Relaxed point defects in RbTaB2O6 (Pmn21)

Each is one defect in a periodic cell, named by the atoms that it adds and removes. Nearby atoms may have rearranged, and its site needn't be the most stable one. Unless it was free, the lattice is the bulk crystal's, which may come from another functional.

O in place of one Rb atom (B16O49Rb7Ta8, charge -3), loosely relaxed in r2SCAN:
80
Lattice="-7.4924 -7.811 0 7.4924 -7.811 0 -7.4924 0 9.5558" pbc="T T T"
Rb -0.006 -0.985 0.031
Rb 0 -11.982 0.171
O -2.337 -9.67 0.403
O 2.322 -9.688 0.39
O -4.982 -9.634 0.445
O -2.28 -5.459 0.394
O 2.286 -5.453 0.4
O -2.544 -13.137 0.463
O 4.965 -9.621 0.462
O -4.94 -5.315 0.475
B -2.407 -5.987 1.635
B 2.417 -5.982 1.641
B -4.929 -10.013 1.736
B -2.455 -10.011 1.707
B 2.431 -10.024 1.696
B -2.589 -2.207 1.747
B -2.63 -13.405 1.794
O -7.462 -6.942 1.768
B -4.849 -5.588 1.804
O -1.366 -6.525 2.306
O 1.382 -6.526 2.316
O -3.615 -6.045 2.317
O 3.628 -6.035 2.318
O 1.345 -10.271 2.444
O -3.688 -10.126 2.372
O -3.835 -2.335 2.37
O -6.031 -10.26 2.457
O -1.379 -10.272 2.463
O -1.492 -2.453 2.475
O -1.683 -13.2 2.708
O -5.785 -5.372 2.728
Ta -7.484 -6.282 3.446
Ta 0.002 -6.375 3.699
O 0.001 -4.429 3.652
Ta -0.006 -10.292 3.84
Ta -7.498 -10.239 3.763
O -7.498 -8.37 3.848
O -0.001 -8.274 3.866
O -0.001 -12.1 4.169
Rb -3.748 -0.263 4.645
Rb -3.741 -8.071 4.652
Rb -3.571 -12.049 4.774
Rb -3.919 -4.236 4.782
O -8.906 -6.486 5.056
O -6.083 -6.489 5.062
O -1.388 -6.274 5.194
O 1.388 -6.27 5.202
O -8.863 -10.353 5.278
O -6.121 -10.344 5.267
O -1.461 -10.061 5.263
O -6.035 -2.251 5.253
B -8.736 -6.109 6.327
B -6.26 -6.109 6.332
B -6.224 -1.658 6.443
B -6.246 -13.69 6.49
B -8.726 -9.813 6.506
B -6.252 -9.81 6.499
B -1.264 -9.468 6.451
B -1.254 -5.887 6.485
O 0.004 -9.16 6.925
O -7.499 -6.039 6.974
O -7.498 -13.506 7.085
O -7.487 -9.698 7.147
O -9.811 -5.74 7.105
O -5.187 -5.737 7.11
O -9.791 -9.31 7.177
O -5.183 -9.31 7.165
O -5.183 -1.306 7.238
O -5.162 -13.435 7.26
O -2.301 -9.114 7.253
O -2.345 -5.646 7.25
O -3.636 -11.35 8.231
O -3.847 -3.543 8.229
Ta -11.21 -9.304 8.522
Ta -3.778 -9.306 8.524
Ta -11.144 -5.394 8.491
Ta -3.844 -5.398 8.485
O -11.152 -7.461 8.749
O -3.847 -7.466 8.752
Rb -7.487 -7.595 9.437
